Relaxed structures from a DFT study of Pb on Si's site at the antiphase boundary on (110) in SiC (F-43m)

They can include metastable forms and reference structures, such as a clean host or a free molecule. Learned potentials proposed many of the starting structures, and made any amorphous part.

A guest at one site (C176PbSi175), relaxed in r2SCAN:
352
Lattice="6.1609 -8.7129 0 6.1609 8.7129 0 0 0 34.0665" pbc="T T T"
Si 7.701 -6.341 0.601
Si 1.54 -1.977 0.648
Si 4.621 -1.974 0.639
Si 10.781 -1.974 0.639
C 3.094 -0.904 0.631
C 6.147 7.809 0.631
Si 4.62 -6.328 0.663
C 6.162 -5.24 0.673
Si 7.701 -1.972 0.663
C 6.162 -0.882 0.668
C 9.241 -0.882 0.668
Si 4.621 2.385 0.663
Si 7.701 2.385 0.666
C 3.08 3.473 0.673
C 6.161 3.476 0.672
C 9.241 3.476 0.672
C 1.54 1.14 1.979
Si 6.14 -8.545 2.172
Si 3.074 -4.138 2.215
Si 6.126 -4.108 2.201
Si 9.277 -4.108 2.201
C 7.701 -3.06 2.204
C 4.599 -3.028 2.183
Si 3.101 0.168 2.172
Si 6.162 0.208 2.216
Si 9.241 0.208 2.216
C 4.619 1.299 2.202
C 7.701 1.297 2.202
C 10.784 1.299 2.202
Si 6.168 4.575 2.215
C 4.643 5.685 2.183
C 7.701 5.666 2.197
Si 4.568 -6.314 3.74
Pb 7.701 -6.34 3.735
Si 1.54 -1.963 3.737
Si 4.613 -1.958 3.737
Si 7.701 -1.969 3.739
Si 10.79 -1.958 3.737
Si 4.674 2.399 3.74
Si 7.701 2.39 3.738
C 5.954 -5.088 3.78
C 3.075 -0.87 3.772
C 6.161 -0.881 3.774
C 9.242 -0.881 3.774
C 6.192 3.483 3.774
C 9.211 3.483 3.774
C 3.288 3.625 3.78
C 6.166 7.843 3.772
Si 3.073 -4.133 5.333
C 7.701 -3.06 5.256
C 4.595 -3.024 5.273
Si 6.161 0.213 5.331
Si 9.241 0.213 5.331
C 4.618 1.297 5.256
C 7.701 1.296 5.254
C 10.785 1.297 5.256
Si 6.169 4.58 5.333
C 4.647 5.689 5.273
C 7.701 5.665 5.259
Si 6.139 -8.543 5.377
Si 6.123 -4.098 5.351
Si 9.28 -4.098 5.351
Si 3.103 0.17 5.377
C 1.54 1.146 5.498
Si 4.62 -6.335 6.785
Si 1.54 -1.986 6.799
Si 4.627 -1.984 6.809
Si 7.701 -1.979 6.786
Si 10.775 -1.984 6.809
Si 4.621 2.378 6.785
Si 7.701 2.377 6.781
Si 7.701 -6.33 6.865
C 6.156 -5.235 6.916
C 6.162 -0.884 6.916
C 9.24 -0.884 6.916
C 3.085 3.477 6.916
C 6.162 3.472 6.913
C 9.241 3.472 6.912
C 3.097 -0.915 6.955
C 6.144 7.798 6.955
C 6.165 -4.561 8.415
C 3.08 -0.197 8.419
C 6.161 -0.198 8.404
C 9.241 -0.198 8.404
C 3.076 4.152 8.415
C 6.159 4.155 8.403
C 9.244 4.155 8.403
C 6.161 8.516 8.419
Si 4.628 -3.471 8.542
Si 7.701 -3.462 8.538
Si 4.62 0.896 8.536
Si 7.701 0.896 8.532
Si 10.782 0.896 8.536
Si 4.613 5.242 8.542
Si 7.701 5.245 8.537
Si 1.54 0.899 8.578
Si 6.163 -5.66 9.995
Si 3.08 -1.299 9.994
Si 6.161 -1.299 9.985
Si 9.241 -1.299 9.985
Si 3.078 3.052 9.995
Si 6.16 3.056 9.984
Si 9.242 3.056 9.984
Si 6.161 7.414 9.994
C 4.62 -2.381 10.062
C 7.701 -2.38 10.06
C 1.54 1.972 10.097
C 4.62 1.974 10.062
C 7.701 1.975 10.058
C 10.782 1.974 10.062
C 4.621 6.332 10.062
C 7.701 6.331 10.061
C 6.16 -4.559 11.541
C 3.081 -0.206 11.546
C 6.161 -0.204 11.536
C 9.241 -0.204 11.536
C 3.081 4.154 11.541
C 6.161 4.152 11.536
C 9.241 4.152 11.536
C 6.16 8.507 11.546
Si 4.62 -3.473 11.575
Si 7.701 -3.473 11.574
Si 1.54 0.879 11.594
Si 4.62 0.882 11.574
Si 7.701 0.883 11.571
Si 10.782 0.882 11.574
Si 4.621 5.24 11.575
Si 7.701 5.239 11.573
Si 6.161 -5.654 13.092
C 4.621 -2.385 13.107
C 7.701 -2.384 13.105
Si 3.081 -1.299 13.093
Si 6.161 -1.297 13.088
Si 9.241 -1.297 13.088
C 1.54 1.972 13.118
C 4.62 1.972 13.106
C 7.701 1.972 13.103
C 10.782 1.972 13.106
Si 3.08 3.059 13.092
Si 6.161 3.059 13.088
Si 9.241 3.059 13.088
C 4.62 6.327 13.107
C 7.701 6.327 13.106
Si 6.16 7.414 13.093
C 6.161 -4.562 14.633
Si 4.621 -3.474 14.639
Si 7.701 -3.473 14.638
C 3.08 -0.207 14.634
C 6.161 -0.206 14.631
C 9.241 -0.206 14.63
Si 1.54 0.883 14.645
Si 4.62 0.883 14.638
Si 7.701 0.883 14.637
Si 10.782 0.883 14.638
C 6.161 4.15 14.631
C 9.241 4.15 14.631
C 3.08 4.151 14.633
Si 4.62 5.239 14.639
Si 7.701 5.239 14.638
C 6.161 8.506 14.634
Si 6.161 -5.653 16.175
C 4.621 -2.385 16.174
C 7.701 -2.385 16.174
Si 3.08 -1.297 16.175
Si 6.161 -1.297 16.173
Si 9.241 -1.297 16.173
C 1.54 1.971 16.178
C 4.62 1.971 16.174
C 7.701 1.971 16.173
C 10.782 1.971 16.174
Si 3.08 3.06 16.175
Si 6.161 3.059 16.173
Si 9.241 3.059 16.173
C 4.621 6.328 16.174
C 7.701 6.327 16.174
Si 6.161 7.415 16.175
C 6.161 -4.563 17.717
Si 4.621 -3.474 17.709
Si 7.701 -3.474 17.709
C 3.08 -0.207 17.717
C 6.161 -0.206 17.715
C 9.241 -0.206 17.715
Si 1.54 0.882 17.711
Si 4.62 0.882 17.709
Si 7.701 0.883 17.708
Si 10.782 0.882 17.709
C 6.161 4.15 17.716
C 9.241 4.15 17.716
C 3.08 4.15 17.717
Si 4.621 5.239 17.709
Si 7.701 5.238 17.709
C 6.161 8.506 17.717
C 4.621 -2.386 19.241
C 7.701 -2.385 19.241
C 1.54 1.971 19.242
C 4.621 1.971 19.241
C 7.701 1.971 19.241
C 10.782 1.971 19.241
C 4.621 6.327 19.241
C 7.701 6.327 19.241
Si 6.161 -5.655 19.258
Si 3.08 -1.299 19.258
Si 6.161 -1.298 19.258
Si 9.241 -1.298 19.258
Si 3.08 3.058 19.258
Si 6.161 3.058 19.258
Si 9.241 3.058 19.258
Si 6.161 7.414 19.258
C 6.161 -4.561 20.808
Si 4.621 -3.475 20.772
Si 7.701 -3.475 20.772
C 3.08 -0.205 20.808
C 6.161 -0.205 20.808
C 9.241 -0.205 20.808
Si 1.54 0.881 20.772
Si 4.621 0.881 20.772
Si 7.701 0.881 20.772
Si 10.782 0.881 20.772
C 3.08 4.151 20.808
C 6.161 4.151 20.808
C 9.241 4.151 20.808
Si 4.621 5.238 20.772
Si 7.701 5.237 20.772
C 6.161 8.508 20.808
C 4.621 -2.383 22.284
C 7.701 -2.383 22.284
C 1.54 1.973 22.283
C 4.621 1.973 22.284
C 7.701 1.973 22.284
C 10.782 1.973 22.284
C 4.621 6.33 22.284
C 7.701 6.329 22.284
Si 6.161 -5.658 22.358
Si 3.08 -1.302 22.358
Si 6.161 -1.302 22.358
Si 9.242 -1.302 22.358
Si 3.08 3.054 22.358
Si 6.161 3.054 22.358
Si 9.242 3.054 22.358
Si 6.161 7.411 22.358
Si 4.621 -3.466 23.806
Si 7.701 -3.465 23.806
Si 1.54 0.891 23.805
Si 4.621 0.891 23.806
Si 7.701 0.891 23.807
Si 10.782 0.891 23.806
Si 4.621 5.247 23.806
Si 7.701 5.247 23.806
C 6.161 -4.559 23.936
C 3.081 -0.203 23.935
C 6.161 -0.202 23.937
C 9.242 -0.202 23.937
C 3.081 4.154 23.936
C 6.161 4.154 23.937
C 9.242 4.154 23.937
C 6.161 8.51 23.935
C 6.161 -5.247 25.42
C 3.081 -0.891 25.419
C 6.161 -0.89 25.421
C 9.242 -0.89 25.421
C 3.081 3.466 25.42
C 6.161 3.465 25.421
C 9.242 3.465 25.421
C 6.161 7.822 25.419
Si 7.701 -6.34 25.547
Si 4.621 -6.34 25.551
Si 1.54 -1.984 25.55
Si 4.621 -1.984 25.55
Si 7.701 -1.984 25.551
Si 10.782 -1.984 25.55
Si 4.621 2.373 25.551
Si 7.701 2.372 25.552
Si 6.161 -8.504 26.996
Si 3.081 -4.148 26.999
Si 6.161 -4.147 26.998
Si 9.242 -4.147 26.998
Si 3.081 0.209 26.996
Si 6.161 0.209 27
Si 9.242 0.209 27
Si 6.161 4.565 26.999
C 4.621 -3.066 27.072
C 7.701 -3.065 27.074
C 1.54 1.29 27.066
C 4.621 1.29 27.074
C 7.701 1.291 27.075
C 10.782 1.29 27.074
C 4.621 5.647 27.072
C 7.701 5.646 27.073
C 6.162 -5.244 28.548
C 3.081 -0.889 28.545
C 3.08 3.469 28.548
C 6.161 7.824 28.545
Si 4.621 -6.331 28.585
Si 7.701 -6.331 28.575
Si 1.54 -1.975 28.583
Si 4.621 -1.974 28.584
Si 7.701 -1.973 28.587
Si 10.782 -1.974 28.584
C 6.161 -0.887 28.551
C 9.242 -0.887 28.551
Si 4.621 2.382 28.585
Si 7.701 2.382 28.587
C 6.161 3.468 28.55
C 9.242 3.468 28.55
Si 6.161 -8.509 30.094
Si 3.081 -4.151 30.101
Si 6.161 -4.15 30.099
Si 9.242 -4.15 30.099
C 4.621 -3.064 30.114
C 7.701 -3.062 30.119
Si 3.081 0.204 30.094
Si 6.161 0.206 30.103
Si 9.242 0.206 30.103
C 1.54 1.291 30.099
C 4.62 1.293 30.118
C 7.701 1.293 30.12
C 10.782 1.293 30.118
Si 6.161 4.562 30.101
C 4.621 5.649 30.114
C 7.701 5.648 30.115
Si 7.701 -6.332 31.623
C 6.163 -5.243 31.639
Si 1.541 -1.977 31.647
Si 4.623 -1.977 31.647
Si 10.78 -1.977 31.647
C 3.082 -0.889 31.635
C 6.161 -0.884 31.647
C 9.242 -0.884 31.647
C 3.079 3.47 31.639
C 6.161 3.47 31.644
C 9.242 3.47 31.644
C 6.16 7.824 31.635
Si 4.622 -6.331 31.65
Si 7.701 -1.974 31.653
Si 4.62 2.382 31.65
Si 7.701 2.382 31.653
C 1.54 1.294 33.138
Si 6.161 -8.508 33.171
Si 3.082 -4.153 33.188
Si 6.164 -4.155 33.185
Si 9.239 -4.155 33.185
C 4.627 -3.071 33.18
C 7.701 -3.063 33.191
Si 3.081 0.205 33.171
Si 6.162 0.208 33.191
Si 9.241 0.208 33.191
C 4.621 1.297 33.19
C 7.701 1.298 33.192
C 10.782 1.297 33.19
Si 6.16 4.559 33.188
C 4.615 5.642 33.18
C 7.701 5.645 33.183

A guest at one site (C176PbSi175), relaxed in r2SCAN:
352
Lattice="6.1609 -8.7129 0 6.1609 8.7129 0 0 0 34.0665" pbc="T T T"
C 6.161 7.688 0.457
Si 4.585 -6.285 0.645
Si 7.737 -6.285 0.645
Si 1.559 -2.008 0.626
Si 10.762 -2.008 0.626
C 6.161 -5.237 0.674
Si 4.621 -1.973 0.666
Si 7.7 -1.973 0.666
C 3.078 -0.88 0.675
C 6.161 -0.882 0.675
C 9.243 -0.88 0.675
Si 4.628 2.395 0.664
Si 7.694 2.395 0.664
C 3.104 3.509 0.654
C 6.161 3.488 0.67
C 9.218 3.509 0.654
Pb 6.161 -8.514 2.234
Si 3.073 -4.136 2.222
Si 6.161 -4.146 2.221
Si 9.248 -4.136 2.222
C 4.62 -3.058 2.205
C 7.701 -3.058 2.205
Si 3.133 0.223 2.222
Si 6.161 0.213 2.222
Si 9.188 0.223 2.222
C 4.652 1.308 2.205
C 7.67 1.308 2.205
C 1.749 1.45 2.204
C 10.572 1.45 2.204
Si 6.161 4.573 2.223
C 4.626 5.668 2.208
C 7.695 5.668 2.208
Si 4.621 -1.973 3.744
Si 7.701 -1.973 3.744
Si 4.628 2.395 3.745
Si 7.694 2.395 3.745
Si 4.584 -6.285 3.763
Si 7.738 -6.285 3.763
C 6.161 -5.239 3.777
Si 1.56 -2.011 3.79
Si 10.761 -2.011 3.79
C 3.078 -0.882 3.779
C 6.161 -0.884 3.778
C 9.243 -0.882 3.779
C 3.103 3.505 3.798
C 6.161 3.485 3.783
C 9.219 3.505 3.798
C 6.161 7.677 4.013
Si 6.161 -4.143 5.335
C 4.621 -3.062 5.262
C 7.701 -3.062 5.262
Si 3.081 0.214 5.334
Si 6.161 0.213 5.332
Si 9.241 0.214 5.334
C 1.539 1.296 5.256
C 4.621 1.297 5.257
C 7.701 1.297 5.257
C 10.783 1.296 5.256
C 4.606 5.626 5.301
C 7.715 5.626 5.301
Si 6.161 -8.508 5.402
Si 3.082 -4.148 5.36
Si 9.239 -4.148 5.36
Si 6.161 4.562 5.35
Si 4.626 -6.346 6.792
Si 7.696 -6.346 6.792
Si 1.541 -1.979 6.805
Si 4.621 -1.98 6.787
Si 7.7 -1.98 6.787
Si 10.781 -1.979 6.805
Si 4.619 2.369 6.789
Si 7.703 2.369 6.789
C 6.161 -5.245 6.916
C 3.081 -0.886 6.918
C 6.161 -0.886 6.916
C 9.241 -0.886 6.918
C 3.073 3.456 6.929
C 6.161 3.46 6.924
C 9.248 3.456 6.929
C 6.161 7.833 6.97
C 6.161 -4.559 8.403
C 3.079 -0.201 8.406
C 6.161 -0.202 8.404
C 9.243 -0.201 8.406
C 3.079 4.152 8.409
C 6.161 4.154 8.407
C 9.243 4.152 8.409
C 6.161 8.507 8.443
Si 4.621 -3.465 8.534
Si 7.701 -3.465 8.534
Si 1.536 0.889 8.545
Si 4.62 0.89 8.535
Si 7.702 0.89 8.535
Si 10.786 0.889 8.545
Si 4.62 5.247 8.542
Si 7.702 5.247 8.542
Si 6.161 -5.657 9.985
Si 3.08 -1.303 9.986
Si 6.161 -1.302 9.983
Si 9.242 -1.303 9.986
Si 3.081 3.055 9.988
Si 6.161 3.054 9.986
Si 9.241 3.055 9.988
Si 6.161 7.407 10.003
C 4.621 -2.384 10.058
C 7.701 -2.384 10.058
C 1.541 1.975 10.063
C 4.621 1.973 10.059
C 7.701 1.973 10.059
C 10.781 1.975 10.063
C 4.62 6.327 10.066
C 7.702 6.327 10.066
C 6.161 -4.561 11.536
C 3.08 -0.205 11.536
C 6.161 -0.206 11.534
C 9.242 -0.205 11.536
C 6.161 4.15 11.538
C 3.08 4.151 11.539
C 9.242 4.151 11.539
C 6.161 8.508 11.546
Si 4.621 -3.475 11.571
Si 7.701 -3.475 11.571
Si 1.54 0.881 11.575
Si 4.621 0.881 11.571
Si 7.701 0.881 11.571
Si 10.782 0.881 11.575
Si 4.62 5.236 11.576
Si 7.702 5.236 11.576
Si 6.161 -5.655 13.087
C 4.621 -2.386 13.103
C 7.701 -2.386 13.103
Si 3.08 -1.299 13.087
Si 6.161 -1.299 13.086
Si 9.242 -1.299 13.087
C 1.54 1.971 13.105
C 4.621 1.97 13.103
C 7.701 1.97 13.103
C 10.782 1.971 13.105
Si 3.08 3.058 13.088
Si 6.161 3.057 13.088
Si 9.242 3.058 13.088
C 4.621 6.327 13.106
C 7.701 6.327 13.106
Si 6.161 7.414 13.093
C 6.161 -4.563 14.629
Si 4.621 -3.474 14.636
Si 7.701 -3.474 14.636
C 3.08 -0.207 14.629
C 6.161 -0.207 14.629
C 9.242 -0.207 14.629
Si 1.54 0.882 14.637
Si 4.621 0.882 14.636
Si 7.701 0.882 14.636
Si 10.782 0.882 14.637
C 3.081 4.149 14.63
C 6.161 4.149 14.63
C 9.242 4.149 14.63
Si 4.621 5.238 14.638
Si 7.701 5.238 14.638
C 6.161 8.506 14.633
Si 6.161 -5.654 16.172
C 4.621 -2.386 16.171
C 7.701 -2.386 16.171
Si 3.081 -1.298 16.172
Si 6.161 -1.297 16.171
Si 9.242 -1.298 16.172
C 1.54 1.971 16.172
C 4.621 1.97 16.171
C 7.701 1.97 16.171
C 10.782 1.971 16.172
Si 3.081 3.059 16.172
Si 6.161 3.059 16.172
Si 9.242 3.059 16.172
C 4.621 6.327 16.173
C 7.701 6.327 16.172
Si 6.161 7.415 16.174
C 6.161 -4.563 17.714
Si 4.621 -3.474 17.707
Si 7.701 -3.474 17.707
C 3.081 -0.207 17.714
C 6.161 -0.207 17.713
C 9.242 -0.207 17.714
Si 1.54 0.882 17.707
Si 4.621 0.882 17.707
Si 7.701 0.882 17.707
Si 10.782 0.882 17.707
C 3.081 4.15 17.714
C 6.161 4.149 17.714
C 9.242 4.15 17.714
Si 4.621 5.238 17.707
Si 7.701 5.238 17.707
C 6.161 8.506 17.715
C 4.621 -2.386 19.239
C 7.701 -2.386 19.239
C 1.54 1.971 19.239
C 4.621 1.971 19.239
C 7.701 1.971 19.239
C 10.782 1.971 19.239
C 4.621 6.327 19.239
C 7.701 6.327 19.239
Si 6.161 -5.655 19.256
Si 3.081 -1.298 19.256
Si 6.161 -1.298 19.256
Si 9.242 -1.298 19.256
Si 3.081 3.058 19.256
Si 6.161 3.058 19.256
Si 9.242 3.058 19.256
Si 6.161 7.415 19.256
C 6.161 -4.561 20.806
Si 4.621 -3.475 20.77
Si 7.701 -3.475 20.77
C 3.081 -0.205 20.806
C 6.161 -0.205 20.806
C 9.242 -0.205 20.806
Si 1.54 0.882 20.77
Si 4.621 0.881 20.771
Si 7.701 0.881 20.771
Si 10.782 0.882 20.77
C 3.081 4.151 20.806
C 6.161 4.151 20.806
C 9.242 4.151 20.806
Si 4.621 5.238 20.77
Si 7.701 5.238 20.77
C 6.161 8.508 20.805
C 4.621 -2.383 22.282
C 7.701 -2.383 22.282
C 1.54 1.974 22.281
C 4.621 1.973 22.282
C 7.701 1.973 22.282
C 10.782 1.974 22.281
C 4.621 6.33 22.281
C 7.701 6.33 22.281
Si 6.161 -5.658 22.356
Si 3.08 -1.302 22.356
Si 6.161 -1.302 22.357
Si 9.242 -1.302 22.356
Si 3.081 3.055 22.356
Si 6.161 3.055 22.356
Si 9.241 3.055 22.356
Si 6.161 7.411 22.354
Si 4.621 -3.465 23.805
Si 7.701 -3.465 23.805
Si 1.54 0.892 23.803
Si 4.621 0.891 23.805
Si 7.701 0.891 23.805
Si 10.782 0.892 23.803
Si 4.621 5.248 23.803
Si 7.701 5.248 23.803
C 6.161 -4.558 23.935
C 3.08 -0.202 23.935
C 6.161 -0.202 23.935
C 9.242 -0.202 23.935
C 3.08 4.155 23.934
C 6.161 4.154 23.934
C 9.241 4.155 23.934
C 6.161 8.511 23.93
C 6.161 -5.245 25.42
C 3.08 -0.889 25.419
C 6.161 -0.89 25.42
C 9.241 -0.889 25.419
C 3.08 3.467 25.418
C 6.161 3.466 25.419
C 9.242 3.467 25.418
C 6.161 7.824 25.413
Si 4.621 -6.339 25.548
Si 7.701 -6.339 25.548
Si 1.54 -1.983 25.546
Si 10.782 -1.983 25.546
Si 4.62 2.373 25.55
Si 7.701 2.373 25.55
Si 4.621 -1.983 25.55
Si 7.701 -1.983 25.55
Si 6.161 -8.503 26.988
Si 3.081 -4.146 26.996
Si 6.161 -4.145 26.999
Si 9.241 -4.146 26.996
Si 3.08 0.211 26.998
Si 6.161 0.21 26.999
Si 9.242 0.211 26.998
Si 6.161 4.566 26.996
C 4.62 -3.064 27.074
C 7.701 -3.064 27.074
C 1.54 1.292 27.07
C 4.62 1.291 27.073
C 7.701 1.291 27.073
C 10.782 1.292 27.07
C 4.62 5.647 27.068
C 7.701 5.647 27.068
C 6.161 -5.241 28.55
C 3.08 -0.886 28.549
C 9.242 -0.886 28.549
C 3.08 3.47 28.546
C 6.161 3.469 28.547
C 9.242 3.47 28.546
C 6.161 7.825 28.53
Si 4.62 -6.328 28.582
Si 7.701 -6.328 28.582
Si 1.54 -1.974 28.578
Si 4.62 -1.972 28.586
Si 7.701 -1.972 28.586
Si 10.781 -1.974 28.578
C 6.161 -0.886 28.551
Si 4.62 2.383 28.585
Si 7.701 2.383 28.585
Si 6.161 -8.506 30.072
Si 3.082 -4.151 30.097
Si 9.24 -4.151 30.097
Si 6.161 -4.148 30.102
C 4.62 -3.06 30.12
C 7.701 -3.06 30.12
Si 3.08 0.208 30.1
Si 6.161 0.208 30.103
Si 9.242 0.208 30.1
C 1.539 1.295 30.112
C 4.62 1.294 30.118
C 7.701 1.294 30.118
C 10.783 1.295 30.112
Si 6.161 4.562 30.097
C 4.619 5.649 30.108
C 7.702 5.649 30.108
Si 4.623 -6.332 31.647
Si 7.698 -6.332 31.647
C 6.161 -5.24 31.646
Si 1.54 -1.972 31.636
Si 10.781 -1.972 31.636
C 3.08 -0.881 31.646
C 6.161 -0.88 31.648
C 9.241 -0.881 31.646
C 3.075 3.466 31.636
C 6.161 3.468 31.641
C 9.246 3.466 31.636
C 6.161 7.831 31.595
Si 4.621 -1.97 31.654
Si 7.7 -1.97 31.654
Si 4.619 2.382 31.651
Si 7.702 2.382 31.651
Si 6.161 -8.514 33.13
Si 3.079 -4.148 33.169
Si 6.161 -4.147 33.191
Si 9.242 -4.148 33.169
C 4.621 -3.059 33.19
C 7.7 -3.059 33.19
Si 3.081 0.209 33.193
Si 6.161 0.209 33.195
Si 9.241 0.209 33.193
C 1.539 1.298 33.193
C 4.621 1.3 33.195
C 7.701 1.3 33.195
C 10.782 1.298 33.193
Si 6.161 4.562 33.179
C 4.608 5.635 33.157
C 7.713 5.635 33.157
